Relaxed structures from a DFT study of these cases:
- an O vacancy with 2 N in place of 2 O beside it near the interface of amorphous SiO2 on amorphous InGaZnO4 (model 2)
- an O vacancy near the interface of amorphous SiO2 on amorphous InGaZnO4 (model 2)

They can include metastable forms and reference structures, such as a clean host or a free molecule. Learned potentials proposed many of the starting structures, and made any amorphous part.

A periodic cell (Ga20In20N2O147Si35Zn20, charge +3, net moment 1 μB), relaxed in r2SCAN:
244
Lattice="11 0 0 0 11 0 0 0 26.7144" pbc="T T T"
O 4.802 3.067 -0.002
In 8.282 5.709 0.015
In 0.047 9.098 0.105
Zn 9.02 1.13 0.239
O 1.379 6.946 0.176
O 3.637 9.177 0.182
O 7.033 1.365 0.273
O 7.267 3.873 0.51
Zn 10.716 3.455 0.57
O 6.612 6.867 0.692
O 6.887 9.462 0.885
O 9.784 10.566 1.027
Zn 2.866 7.754 1.249
Ga 2.602 10.601 1.154
Zn 6.022 0.134 1.355
O 9.903 7.83 1.352
Zn 2.39 2.59 1.691
Zn 0.008 6.282 1.694
O 3.857 6.275 1.812
O 1.526 9.164 1.819
O 4.224 0.096 1.94
O 9.61 2.448 1.881
O 0.956 4.269 1.98
O 9.069 5.352 2.09
O 1.613 0.905 2.163
In 8.57 9.199 2.221
Zn 10.573 0.699 2.479
In 7.869 3.43 2.567
In 5.702 6.647 2.568
O 3.448 3.349 3.032
In 2.702 5.282 3.236
O 6.581 1.985 3.318
O 7.509 7.626 3.35
O 1.005 6.799 3.432
O 6.704 5.067 3.6
Ga 1.556 8.621 3.636
O 3.474 8.665 3.634
Ga 4.508 10.21 3.603
O 6.351 10.218 3.559
O 8.929 10.773 3.572
In 10.958 3.52 3.68
Ga 8.48 5.982 3.777
Zn 4.764 2.319 3.959
Zn 1.923 0.857 4.277
O 0.16 1.611 4.268
Ga 7.342 0.649 4.412
O 9.131 4.085 4.444
O 4.28 6.18 4.542
O 3.811 0.596 4.602
O 0.884 10.021 4.649
Zn 6.905 8.717 4.915
O 1.536 4.574 5.024
Zn 10.077 0.123 5.165
Ga 5.718 5.147 5.281
O 9.309 6.572 5.394
Ga 3.756 7.767 5.443
O 4.63 3.587 5.634
In 0.403 6.383 5.632
O 8.614 1.341 5.663
O 1.867 7.907 5.692
O 5.016 9.131 5.723
O 6.529 6.825 5.924
O 6.172 0.901 6.039
Ga 2.799 3.632 6.102
O 8.135 9.606 6.123
O 2.317 1.882 6.295
O 7.042 4.364 6.43
In 8.872 3.208 6.484
Ga 1.095 9.552 6.53
In 4.341 0.075 6.658
Ga 8.02 6.09 6.775
O 10.964 0.015 6.951
Zn 5.973 2.662 7.019
Zn 7.715 0.34 7.261
O 4.004 7.177 7.279
Zn 5.829 8.114 7.349
Ga 0.855 1.538 7.367
O 10.742 3.009 7.398
O 10.741 8.408 7.426
O 2.657 10.033 7.443
Ga 8.946 8.87 7.556
O 0.872 6.061 7.688
O 2.918 4.314 7.857
O 9.11 5.135 7.965
O 7.72 2.227 8.145
Ga 2.714 6.146 8.067
O 4.698 1.656 8.233
O 7.791 7.46 8.208
O 5.469 9.883 8.441
Zn 0.035 4.537 8.481
O 8.288 10.064 8.843
Zn 3.239 2.697 8.945
In 3.585 9.017 9.045
O 1.602 1.626 9.073
N 6.269 4.936 9.103
N 5.207 5.202 9.108
Ga 0.448 7.781 9.08
O 2.251 7.387 9.43
Ga 8.712 5.855 9.654
In 5.364 0.633 9.926
Ga 8.279 2.58 9.858
O 4.994 7.669 9.964
O 0.331 9.451 10.034
O 10.239 6.837 10.061
In 6.945 8.634 10.112
Zn 9.686 10.501 10.113
O 9.71 1.45 10.224
Ga 0.437 2.053 10.405
O 9.041 4.17 10.504
O 0.932 3.877 10.667
O 3.575 10.524 10.705
O 4.036 3.156 10.758
O 6.726 2.183 10.862
O 7.742 6.754 10.982
O 6.128 10.268 11.323
Ga 2.609 4.056 11.508
Ga 4.175 7.194 11.529
O 8.712 9.362 11.518
In 1.618 10.155 11.463
Ga 5.659 3.489 11.759
O 0.918 1.109 11.89
Zn 10.403 4.499 11.931
O 3.195 5.729 12.13
In 9.699 7.628 12.066
O 2.832 8.366 12.166
O 5.528 7.868 12.641
O 10.946 6.146 12.712
In 4.367 9.754 12.739
In 6.769 5.908 12.755
In 7.454 10.232 12.898
Zn 1.548 7.089 13.028
O 0.39 8.943 13.102
O 2.654 3.409 13.229
Zn 7.84 2.574 13.437
O 5.913 2.384 13.535
O 8.398 4.47 13.538
O 2.331 10.674 13.624
O 8.643 0.762 13.724
In 1.233 1.92 13.749
O 10.635 3.359 13.659
O 8.262 7.229 13.72
O 5.684 10.787 14.047
In 3.437 4.994 14.266
Si 1.089 9.831 14.275
O 5.326 5.899 14.486
Si 5.552 1.294 14.709
Si 9.561 4.07 14.655
O 10.982 10.973 14.738
O 8.681 9.476 14.812
O 2.172 6.52 14.941
Si 9.373 10.961 14.969
Si 8.195 7.924 15.173
O 4.066 1.514 15.269
O 4.088 8.164 15.45
O 8.695 2.913 15.452
O 1.618 2.465 15.639
Si 5.308 7.093 15.616
O 1.531 8.981 15.558
O 6.655 7.96 15.651
O 10.084 5.072 15.799
O 6.614 1.45 15.926
Si 2.558 7.784 15.92
Si 3.092 2.419 16.199
O 3.806 3.971 16.191
O 9.026 0.549 16.417
O 9.053 7.324 16.38
Si 8.069 1.854 16.52
O 5.013 6.243 16.97
Si 9.506 5.921 17.078
Si 4.681 4.726 17.417
O 2.514 7.573 17.502
O 6.024 3.896 17.642
O 3.086 1.938 17.706
O 8.286 5.12 17.781
O 8.092 2.465 17.991
O 10.577 6.264 18.21
Si 7.444 3.894 18.433
O 0.691 0.837 18.465
O 3.789 4.695 18.73
Si 1.977 1.792 18.87
Si 2.621 7.934 19.09
O 1.406 3.227 19.329
O 9.824 9.824 19.324
O 3.015 9.477 19.353
Si 10.844 0.069 19.636
Si 10.908 6.604 19.775
O 3.737 7.041 19.819
O 1.218 7.534 19.761
O 2.869 1.081 20.016
O 7.296 3.936 20.023
Si 3.851 5.477 20.163
O 9.96 1.166 20.459
O 0.127 5.19 20.544
O 9.771 7.483 20.521
Si 2.58 10.562 20.491
O 0.984 10.448 20.616
Si 1.277 4.056 20.717
Si 9.323 9.027 20.696
O 5.26 5.314 20.874
O 2.658 4.846 21.04
O 7.743 9.051 21.077
Si 6.529 4.471 21.363
Si 9.422 0.62 21.9
O 1.021 2.955 21.874
O 9.873 10.015 21.922
O 3.258 10.363 21.911
O 7.802 0.54 22.024
O 7.509 5.45 22.153
O 5.976 3.26 22.281
Si 7.288 10.003 22.339
O 5.706 9.824 22.436
O 10.065 1.576 23.031
Si 4.408 10.579 22.999
Si 0.495 2.315 23.25
O 4.842 1.104 23.28
O 9.716 4.989 23.444
O 8.87 7.379 23.391
Si 8.327 5.846 23.48
Si 5.362 2.586 23.599
O 7.909 9.709 23.822
O 1.414 1.227 24.06
O 4.027 3.337 24.212
O 0.536 3.497 24.353
Si 8.925 8.606 24.438
O 3.837 9.927 24.36
O 0.991 6.035 24.462
Si 10.827 4.916 24.58
O 6.491 2.648 24.781
O 7.534 5.542 24.828
O 10.366 9.104 24.902
O 3.208 7.377 25.021
O 5.622 8.385 25.42
Si 4.04 8.725 25.395
Si 2.127 6.308 25.577
Si 1.227 1.247 25.678
Si 3.535 3.457 25.738
O 8.203 8.046 25.83
O 2.865 4.9 25.996
O 10.222 4.942 26.124
O 10.793 1.791 26.227
O 2.402 2.337 26.293
O 1.554 10.793 26.308
Si 6.398 2.772 26.395
Si 6.755 8.247 26.534

A periodic cell (Ga20In20N2O147Si35Zn20, charge +4), relaxed in HSE06:
244
Lattice="11 0 0 0 11 0 0 0 26.7144" pbc="T T T"
In 0.023 9.13 0.098
O 3.658 9.188 0.147
Zn 9.013 1.138 0.195
O 7.01 1.345 0.212
O 1.393 6.917 0.168
O 7.262 3.835 0.503
Zn 10.728 3.459 0.562
O 6.63 6.819 0.674
O 6.867 9.399 0.872
O 9.758 10.581 1.008
Zn 5.925 0.048 1.095
Ga 2.591 10.605 1.13
Zn 2.876 7.754 1.189
O 9.944 7.885 1.397
Zn 2.421 2.588 1.683
Zn 0.011 6.303 1.67
O 3.876 6.319 1.848
O 1.555 9.161 1.802
O 4.231 0.097 1.893
O 9.598 2.455 1.858
O 0.957 4.27 1.993
O 9.063 5.364 2.074
O 1.631 0.909 2.156
In 8.556 9.206 2.206
Zn 10.564 0.709 2.449
In 5.735 6.635 2.547
In 7.873 3.424 2.558
O 3.46 3.367 3.029
In 2.721 5.289 3.229
O 7.507 7.622 3.341
O 6.6 2.029 3.379
O 1.037 6.823 3.427
O 6.707 5.068 3.591
Ga 1.594 8.647 3.618
O 6.343 10.193 3.61
Ga 4.519 10.255 3.56
O 8.918 10.753 3.553
In 10.962 3.508 3.66
O 3.498 8.711 3.676
Ga 8.475 5.982 3.762
Zn 4.77 2.338 3.977
O 0.144 1.605 4.231
Zn 1.917 0.86 4.282
Ga 7.334 0.634 4.387
O 9.139 4.067 4.408
O 3.818 0.6 4.604
O 4.271 6.183 4.559
O 0.894 10.014 4.646
Zn 6.91 8.717 4.931
O 1.533 4.586 4.994
Zn 10.077 0.1 5.142
Ga 5.721 5.15 5.272
O 9.333 6.527 5.383
In 0.431 6.414 5.549
Ga 3.771 7.78 5.454
O 8.598 1.295 5.641
O 4.625 3.608 5.652
O 1.878 7.926 5.703
O 5.045 9.104 5.807
O 6.549 6.801 5.897
O 6.161 0.902 6.061
Ga 2.792 3.658 6.096
O 8.157 9.6 6.138
O 2.276 1.923 6.259
In 8.81 3.161 6.402
O 7.054 4.357 6.42
Ga 1.107 9.562 6.534
In 4.366 0.04 6.658
Ga 8.021 6.088 6.775
O 10.988 0.028 6.925
Zn 5.951 2.65 7.042
Zn 7.71 0.327 7.252
Ga 0.834 1.567 7.342
O 10.672 3.002 7.297
O 4.003 7.167 7.29
Zn 5.835 8.063 7.375
O 10.734 8.457 7.478
O 2.674 10.036 7.452
O 0.865 6.082 7.584
Ga 8.93 8.873 7.588
O 2.883 4.339 7.848
O 9.066 5.18 8.014
Ga 2.672 6.174 8.036
O 7.731 2.224 8.133
Zn 10.959 4.585 8.234
O 7.726 7.493 8.184
O 4.666 1.643 8.254
O 5.462 9.902 8.5
O 8.277 10.05 8.884
O 1.55 1.716 9.048
Zn 3.228 2.728 8.953
N 6.253 4.95 9.116
N 5.192 5.193 9.115
Ga 0.419 7.878 9.135
In 3.588 9.02 9.057
O 2.207 7.428 9.381
Ga 8.721 5.853 9.717
Ga 8.273 2.589 9.85
In 5.348 0.617 9.929
O 4.974 7.678 9.983
O 10.196 6.923 10.074
In 6.923 8.641 10.142
O 0.334 9.522 10.085
O 9.71 1.478 10.247
Zn 9.659 10.529 10.158
Ga 0.441 2.072 10.441
O 9.011 4.173 10.544
O 3.57 10.521 10.717
O 6.683 2.174 10.794
O 4.028 3.168 10.779
O 0.952 3.848 10.801
O 7.717 6.772 10.995
O 6.122 10.275 11.347
In 1.631 10.17 11.512
Ga 2.626 4.049 11.576
Ga 4.175 7.185 11.551
O 8.688 9.375 11.561
Ga 5.668 3.465 11.754
O 0.936 1.115 11.918
Zn 10.414 4.504 11.964
In 9.675 7.653 12.104
O 3.203 5.731 12.162
O 2.836 8.37 12.159
O 5.52 7.872 12.647
O 10.928 6.181 12.697
In 6.774 5.899 12.786
In 4.368 9.732 12.751
In 7.444 10.259 12.921
Zn 1.539 7.099 13.06
O 0.403 8.947 13.119
O 2.693 3.414 13.294
O 5.924 2.342 13.519
Zn 7.837 2.586 13.552
O 8.398 4.474 13.605
O 2.348 10.65 13.63
O 10.643 3.376 13.692
O 8.242 7.232 13.736
O 8.642 0.752 13.751
In 1.234 1.952 13.765
O 5.672 10.77 14.047
In 3.445 5.009 14.316
Si 1.097 9.832 14.295
O 5.328 5.911 14.499
Si 5.556 1.276 14.715
Si 9.576 4.074 14.7
O 10.982 10.965 14.743
O 8.672 9.468 14.815
O 2.18 6.535 14.95
Si 9.377 10.945 14.989
Si 8.187 7.92 15.194
O 4.087 1.512 15.29
O 8.731 2.895 15.49
O 4.091 8.165 15.466
Si 5.308 7.095 15.641
O 1.539 8.986 15.574
O 1.632 2.421 15.657
O 6.652 7.959 15.678
O 10.108 5.073 15.831
O 6.643 1.435 15.905
Si 2.564 7.792 15.94
Si 3.103 2.405 16.218
O 3.797 3.965 16.214
O 9.032 0.525 16.437
O 9.05 7.312 16.386
Si 8.082 1.832 16.544
O 4.998 6.234 16.978
Si 9.514 5.922 17.102
Si 4.69 4.715 17.431
O 2.513 7.572 17.513
O 6.046 3.897 17.6
O 3.101 1.93 17.722
O 8.306 5.104 17.793
O 8.081 2.448 18.008
O 10.582 6.279 18.223
Si 7.444 3.887 18.428
O 0.706 0.841 18.475
O 3.839 4.676 18.764
Si 1.99 1.789 18.885
Si 2.629 7.934 19.099
O 1.427 3.227 19.337
O 9.84 9.826 19.315
O 3.022 9.475 19.352
Si 10.857 0.069 19.637
Si 10.92 6.608 19.786
O 3.748 7.039 19.813
O 1.232 7.529 19.773
O 2.879 1.075 20.026
O 7.258 3.941 20.007
Si 3.862 5.484 20.182
O 9.964 1.162 20.452
O 0.134 5.19 20.541
O 9.787 7.49 20.525
Si 2.587 10.556 20.49
O 0.992 10.448 20.617
Si 1.286 4.063 20.718
Si 9.336 9.032 20.681
O 5.255 5.342 20.923
O 2.659 4.859 21.044
O 7.756 9.054 21.054
Si 6.52 4.472 21.359
Si 9.428 0.618 21.889
O 1.026 2.967 21.877
O 9.877 10.017 21.911
O 3.267 10.348 21.906
O 7.812 0.534 22.024
O 7.523 5.428 22.14
O 5.97 3.248 22.257
Si 7.305 9.995 22.32
O 5.723 9.82 22.409
O 10.071 1.574 23.019
Si 4.428 10.569 22.974
Si 0.494 2.316 23.239
O 4.852 1.09 23.271
O 9.711 4.972 23.445
O 8.879 7.358 23.385
Si 8.328 5.832 23.464
Si 5.357 2.578 23.57
O 7.913 9.685 23.807
O 1.412 1.23 24.052
O 4.02 3.32 24.185
O 3.874 9.913 24.34
O 0.529 3.487 24.354
Si 8.93 8.587 24.423
O 0.987 6.022 24.453
Si 10.824 4.907 24.572
O 6.484 2.661 24.754
O 7.524 5.533 24.806
O 10.362 9.086 24.903
O 3.196 7.373 25.008
O 5.623 8.331 25.409
Si 4.05 8.707 25.365
Si 2.126 6.295 25.556
Si 1.226 1.257 25.663
Si 3.533 3.45 25.705
O 8.216 8.022 25.821
O 2.881 4.897 25.97
O 10.219 4.942 26.117
O 10.799 1.795 26.224
O 2.403 2.341 26.282
O 1.544 10.802 26.298
Si 6.385 2.763 26.361
Si 6.764 8.189 26.507
O 4.796 3.059 26.685
In 8.266 5.645 26.693

A periodic cell (Ga20In20N2O147Si35Zn20, charge +3, net moment 1 μB), relaxed in HSE06:
244
Lattice="11 0 0 0 11 0 0 0 26.7144" pbc="T T T"
In 8.308 5.638 0.019
In 10.989 9.16 0.05
O 1.371 6.923 0.12
O 3.632 9.172 0.092
Zn 8.993 1.182 0.197
O 6.983 1.381 0.175
Zn 10.739 3.456 0.611
O 7.246 3.875 0.576
O 6.732 6.847 0.738
Zn 5.874 0.049 0.903
O 6.836 9.408 0.906
O 9.744 10.605 0.983
Ga 2.586 10.581 1.072
Zn 2.869 7.719 1.156
O 9.952 7.924 1.384
Zn 2.406 2.637 1.731
Zn 0.058 6.357 1.673
O 4.244 0.085 1.815
O 9.534 2.428 1.798
O 3.974 6.35 1.783
O 1.58 9.153 1.779
O 0.998 4.174 2.01
O 1.632 0.908 2.089
O 9.162 5.403 2.096
In 8.58 9.257 2.221
Zn 10.546 0.788 2.435
In 7.963 3.491 2.645
In 5.807 6.688 2.609
O 3.451 3.416 3.104
In 2.853 5.38 3.25
O 1.206 6.769 3.274
O 6.621 2.131 3.445
O 7.603 7.707 3.406
Ga 4.571 10.334 3.497
O 8.962 10.866 3.521
Ga 1.624 8.59 3.593
O 6.859 5.141 3.659
O 3.54 8.809 3.709
In 0.174 3.619 3.836
Ga 8.606 6.071 3.781
O 6.372 10.278 3.772
Zn 1.932 0.742 4.088
Zn 4.821 2.489 4.085
O 0.266 1.663 4.271
Ga 7.415 0.738 4.369
O 4.506 6.33 4.418
O 3.822 0.689 4.513
O 9.293 4.106 4.452
O 0.897 10.003 4.573
Zn 6.939 8.781 5.067
Zn 10.091 0.167 5.153
O 1.645 4.691 5.175
Ga 5.844 5.262 5.349
O 9.505 6.576 5.4
Ga 3.808 7.838 5.426
O 8.618 1.402 5.643
O 1.877 7.903 5.587
O 4.702 3.778 5.718
In 0.511 6.406 5.967
O 6.709 6.885 5.979
O 5.062 9.139 5.966
O 8.33 9.674 6.111
O 6.125 1.111 6.337
Ga 2.911 3.743 6.26
In 4.3 0.17 6.543
In 9.064 3.247 6.503
O 7.222 4.442 6.466
Ga 1.117 9.558 6.455
O 2.645 1.938 6.578
Ga 8.223 6.09 6.798
O 0.078 0.078 6.874
O 4.008 6.79 6.991
O 0.026 3.104 7.241
Zn 7.789 0.41 7.268
Zn 6.211 2.869 7.32
O 2.698 9.939 7.317
Ga 0.994 1.549 7.385
Zn 5.702 7.781 7.446
O 10.88 8.45 7.472
Ga 9.047 8.897 7.572
O 9.422 5.123 7.935
O 1.104 6.229 8.031
O 2.854 4.263 8.064
O 8.054 2.273 8.155
O 8.194 7.366 8.213
Ga 2.995 6.123 8.303
Zn 0.314 4.477 8.583
O 4.368 0.624 8.667
Zn 3.376 2.456 8.847
O 8.319 10.099 8.805
N 5.911 5.965 8.878
O 5.434 8.814 8.997
O 1.635 1.53 9.121
O 5.576 3.021 9.174
Ga 0.604 7.832 9.179
In 3.566 9.689 9.173
N 4.941 5.653 9.429
Ga 8.852 6.05 9.573
O 2.667 7.536 9.644
Ga 8.486 2.646 9.885
O 0.474 9.513 10.091
Zn 9.748 10.52 10.069
O 9.873 1.455 10.152
O 10.338 6.997 10.176
In 5.436 1.206 10.318
In 6.982 8.886 10.311
Ga 0.556 1.977 10.492
O 8.947 4.35 10.5
O 0.808 3.868 10.633
Ga 5.284 4.111 10.727
O 3.773 2.899 10.861
O 7.795 6.957 10.959
O 3.392 10.388 11.091
O 7.306 1.968 11.171
Ga 3.558 7.203 11.313
O 6.01 10.52 11.358
O 8.642 9.642 11.528
Ga 2.431 3.93 11.566
In 1.476 10.125 11.8
O 3.384 5.485 11.917
O 5.244 7.826 11.855
Zn 10.252 4.62 11.97
O 0.929 1.171 12.082
In 9.566 7.858 12.127
O 2.599 8.178 12.509
In 7.473 0.273 12.591
Zn 6.824 3.401 12.602
In 6.668 6.303 12.657
O 10.703 6.277 12.782
In 4.308 9.619 12.858
O 2.205 3.638 13.333
O 0.24 9.062 13.344
O 6.15 1.878 13.532
Zn 1.182 7.165 13.462
O 10.171 3.396 13.59
O 7.956 4.681 13.569
O 8.1 7.509 13.7
O 8.962 0.636 13.831
O 2.369 10.515 13.803
In 0.789 2.106 13.917
In 3.377 5.066 14.201
O 5.598 10.522 14.15
O 5.209 6.153 14.274
Si 1.085 9.87 14.524
Si 9.051 4.02 14.617
Si 5.541 1.03 14.775
O 0.102 0.06 15.044
O 2.12 6.474 15.092
O 4.057 1.553 15.151
Si 8.127 8.015 15.249
O 8.951 9.387 15.242
Si 9.453 10.902 15.152
O 8.223 2.927 15.453
O 4.004 8.194 15.465
Si 5.267 7.176 15.582
O 6.554 8.1 15.635
O 1.595 2.505 15.681
O 9.795 4.927 15.744
O 1.429 8.889 15.745
Si 2.534 7.757 16.039
O 6.468 1.134 16.098
Si 3.106 2.425 16.113
O 3.828 3.986 16.094
O 8.778 7.126 16.397
O 9.039 0.654 16.501
Si 7.887 1.779 16.537
O 5.071 6.185 16.832
Si 9.353 5.781 17.064
Si 4.637 4.728 17.374
O 3.136 1.956 17.63
O 2.646 7.53 17.6
O 5.909 3.87 17.772
O 8.224 5.008 17.909
O 7.923 2.361 18.028
O 10.515 6.185 18.105
O 0.748 0.785 18.394
Si 7.359 3.789 18.506
O 3.667 4.846 18.625
Si 2.014 1.769 18.777
Si 2.612 7.917 19.178
O 9.891 9.783 19.245
O 1.401 3.179 19.256
O 3.015 9.452 19.43
Si 10.875 0.053 19.564
Si 10.859 6.547 19.662
O 1.149 7.508 19.684
O 2.918 1.08 19.925
O 3.672 7.041 19.999
O 7.303 3.824 20.104
Si 3.805 5.45 20.137
O 9.952 1.135 20.36
O 9.725 7.433 20.412
O 0.119 5.149 20.45
Si 2.591 10.608 20.49
Si 1.253 4.003 20.639
Si 9.326 8.991 20.587
O 0.996 10.511 20.611
O 5.238 5.214 20.767
O 2.643 4.753 20.999
O 7.742 9.037 20.956
Si 6.485 4.416 21.367
Si 9.425 0.582 21.796
O 0.982 2.914 21.804
O 9.857 9.973 21.826
O 7.808 0.519 21.92
O 3.25 10.507 21.929
O 7.39 5.43 22.205
Si 7.293 9.986 22.216
O 5.905 3.218 22.277
O 5.704 9.84 22.288
O 10.062 1.514 22.95
Si 4.455 10.577 22.966
Si 0.47 2.28 23.182
O 4.943 1.044 23.419
O 9.636 4.965 23.447
O 8.836 7.36 23.368
Si 8.265 5.844 23.487
Si 5.356 2.577 23.625
O 7.875 9.686 23.718
O 1.395 1.226 24.029
O 3.99 3.29 24.198
O 0.481 3.468 24.276
O 3.912 9.824 24.28
O 0.948 5.995 24.42
Si 8.901 8.617 24.375
Si 10.782 4.878 24.543
O 6.484 2.781 24.789
O 10.34 9.12 24.84
O 7.509 5.593 24.867
O 3.191 7.322 24.968
Si 4.053 8.647 25.337
O 5.62 8.265 25.449
Si 2.091 6.274 25.52
Si 1.207 1.263 25.641
Si 3.505 3.439 25.717
O 8.216 8.114 25.805
O 2.829 4.876 25.96
O 10.217 4.9 26.102
O 10.794 1.814 26.207
O 2.396 2.318 26.276
O 1.519 10.793 26.257
Si 6.373 2.833 26.4
Si 6.785 8.191 26.533
O 4.772 3.092 26.709

A periodic cell (Ga20In20N2O147Si35Zn20, charge +2), relaxed in HSE06:
244
Lattice="11 0 0 0 11 0 0 0 26.7144" pbc="T T T"
O 1.375 6.945 0.064
In 0.017 9.144 0.068
O 3.644 9.121 0.093
Zn 9.001 1.163 0.174
O 6.983 1.364 0.166
Zn 10.736 3.432 0.56
O 7.244 3.861 0.569
O 6.714 6.824 0.673
O 6.862 9.401 0.849
Zn 5.888 0.028 0.903
O 9.76 10.6 0.975
Ga 2.594 10.563 1.064
Zn 2.857 7.674 1.17
O 9.963 7.928 1.409
Zn 0.064 6.334 1.615
O 9.534 2.402 1.744
Zn 2.378 2.611 1.695
O 4.256 0.042 1.796
O 3.972 6.291 1.77
O 1.584 9.142 1.761
O 0.993 4.127 1.949
O 9.17 5.396 1.999
O 1.645 0.879 2.089
In 8.569 9.271 2.201
Zn 10.553 0.781 2.431
In 7.993 3.467 2.645
In 5.792 6.665 2.554
O 3.427 3.369 3.08
O 1.292 6.735 3.126
In 2.864 5.337 3.274
O 7.532 7.711 3.307
O 6.653 2.107 3.444
Ga 4.585 10.254 3.467
O 8.946 10.849 3.525
O 6.867 5.145 3.598
Ga 8.615 6.124 3.642
Ga 1.633 8.522 3.573
O 3.548 8.733 3.695
O 6.391 10.243 3.707
In 0.196 3.59 3.79
Zn 4.831 2.433 3.971
Zn 1.945 0.718 4.13
O 0.246 1.621 4.244
Ga 7.375 0.711 4.442
O 9.31 4.08 4.356
O 4.5 6.269 4.444
O 3.873 0.643 4.457
O 0.978 9.943 4.573
Zn 6.975 8.747 5.002
Zn 10.082 0.073 5.113
O 9.498 6.741 5.148
O 1.628 4.589 5.155
Ga 5.872 5.238 5.311
Ga 3.791 7.763 5.444
O 1.856 7.749 5.578
O 8.672 1.385 5.665
O 4.686 3.693 5.653
O 5.062 9.108 5.887
O 6.726 6.886 5.989
Ga 2.859 3.504 6.134
O 8.321 9.615 6.109
O 6.201 0.976 6.199
In 0.398 6.311 6.176
O 7.29 4.445 6.34
O 2.475 1.672 6.401
In 9.162 3.26 6.439
Ga 1.181 9.438 6.436
In 4.319 0.077 6.474
Ga 8.348 6.1 6.602
O 10.991 10.865 6.838
Zn 6.246 2.812 7.009
O 4.088 6.838 7.079
O 9.896 5.189 7.225
Zn 7.882 0.428 7.295
O 2.739 9.868 7.349
Ga 0.855 1.346 7.372
O 10.958 2.901 7.442
Zn 5.762 7.887 7.383
O 10.932 8.325 7.454
Ga 9.125 8.879 7.55
O 2.646 3.787 7.955
O 8.021 2.357 8.14
O 8.389 7.229 8.144
O 1.288 6.248 8.225
Ga 3.126 6.402 8.539
O 4.478 0.631 8.592
Zn 0.642 4.361 8.573
Zn 3.087 1.96 8.713
O 5.399 3.212 8.665
O 8.407 10.097 8.765
O 5.518 8.788 8.997
O 1.415 1.197 9.145
N 6.758 5.389 9.068
Ga 4.07 4.345 9.159
Ga 0.677 7.928 9.23
In 3.699 9.775 9.258
N 6.037 5.922 9.694
Ga 8.95 6.352 9.74
Ga 8.521 2.877 9.828
O 2.721 7.837 9.77
O 0.467 9.64 10.02
Zn 9.757 10.631 10.087
In 5.502 1.728 10.174
O 9.766 1.591 10.281
O 9.166 4.579 10.311
O 10.442 7.194 10.3
In 6.984 9.158 10.371
Ga 0.507 2.035 10.506
O 3.711 3.023 10.52
O 0.95 3.844 10.58
O 7.864 7.282 10.981
O 7.239 2.505 11.135
O 6.111 10.97 11.075
O 3.404 10.496 11.162
Ga 3.542 7.368 11.454
Ga 2.527 4.003 11.567
O 8.627 9.891 11.581
In 1.452 10.181 11.744
O 5.195 8.101 11.911
O 0.942 1.187 12.043
O 3.134 5.696 12.056
Zn 9.996 4.74 12.223
In 9.483 8.067 12.292
In 7.458 0.632 12.479
In 6.498 6.382 12.599
O 2.564 8.357 12.646
Zn 6.815 3.823 12.728
O 10.623 6.431 12.86
In 4.201 9.796 12.993
O 2.614 3.485 13.297
O 0.179 9.218 13.272
O 6.199 2.168 13.532
Zn 1.184 7.187 13.463
O 8.456 4.553 13.597
O 10.575 3.337 13.713
O 7.957 7.559 13.733
In 1.156 2 13.918
O 2.239 10.745 13.898
O 8.714 0.57 13.994
O 5.611 10.776 14.037
In 3.444 5.125 14.221
O 5.111 6.371 14.421
Si 0.966 9.96 14.52
Si 5.595 1.258 14.731
Si 9.43 3.908 14.735
O 10.977 0.099 15.107
O 2.148 6.53 15.095
O 4.102 1.704 15.16
Si 9.345 10.838 15.24
Si 8.06 7.983 15.296
O 9.045 9.257 15.328
O 8.576 2.871 15.618
O 3.935 8.402 15.598
O 1.681 2.633 15.734
Si 5.199 7.369 15.707
O 1.323 8.903 15.67
O 6.523 8.256 15.762
O 10.086 4.91 15.851
Si 2.463 7.831 16.041
O 6.487 1.331 16.07
Si 3.187 2.551 16.178
O 3.886 4.109 16.182
O 8.62 6.927 16.359
O 8.908 0.48 16.646
Si 7.947 1.77 16.608
O 4.979 6.401 16.984
Si 9.48 5.772 17.083
Si 4.743 4.864 17.407
O 6.132 4.115 17.567
O 2.476 7.593 17.61
O 3.216 1.991 17.668
O 7.878 2.335 18.11
O 8.541 4.907 18.064
O 10.584 6.413 18.08
O 0.791 0.842 18.416
Si 7.437 3.831 18.494
Si 2.07 1.819 18.79
O 3.903 4.764 18.755
O 1.458 3.238 19.245
Si 2.594 7.965 19.18
O 9.935 9.826 19.256
O 3.004 9.502 19.426
Si 10.901 0.111 19.572
Si 10.877 6.625 19.669
O 1.187 7.55 19.824
O 3.72 7.085 19.902
O 2.948 1.127 19.96
O 7.134 3.904 20.059
Si 3.841 5.515 20.197
O 9.95 1.177 20.359
O 0.085 5.176 20.387
O 9.731 7.484 20.433
Si 2.605 10.65 20.503
Si 1.248 4.068 20.615
Si 9.348 9.043 20.59
O 1.01 10.587 20.643
O 2.6 4.874 20.991
O 5.179 5.358 21.032
O 7.76 9.093 20.951
Si 6.46 4.477 21.4
Si 9.436 0.626 21.801
O 0.991 2.97 21.781
O 9.872 10.02 21.835
O 3.277 10.502 21.932
O 7.822 0.554 21.956
O 7.479 5.438 22.16
Si 7.318 10.013 22.234
O 5.943 3.237 22.293
O 5.73 9.852 22.321
O 10.084 1.563 22.942
Si 4.471 10.587 22.979
Si 0.506 2.308 23.159
O 4.949 1.062 23.41
O 9.692 4.958 23.411
O 8.9 7.362 23.355
Si 8.328 5.846 23.454
Si 5.372 2.591 23.625
O 7.913 9.684 23.722
O 1.423 1.231 23.989
O 4.006 3.307 24.19
O 0.543 3.48 24.27
O 3.918 9.848 24.298
O 0.981 6.007 24.375
Si 8.942 8.613 24.372
Si 10.825 4.885 24.52
O 6.495 2.777 24.793
O 7.547 5.574 24.815
O 3.224 7.319 24.922
O 10.371 9.124 24.854
Si 4.071 8.643 25.327
O 5.646 8.278 25.398
Si 2.115 6.287 25.482
Si 1.225 1.251 25.605
Si 3.51 3.445 25.707
O 8.244 8.081 25.782
O 2.839 4.886 25.942
O 10.243 4.904 26.067
O 10.801 1.79 26.153
O 2.4 2.319 26.247
O 1.552 10.791 26.232
Si 6.373 2.817 26.403
Si 6.801 8.177 26.49
O 4.771 3.084 26.702
In 8.304 5.611 26.693
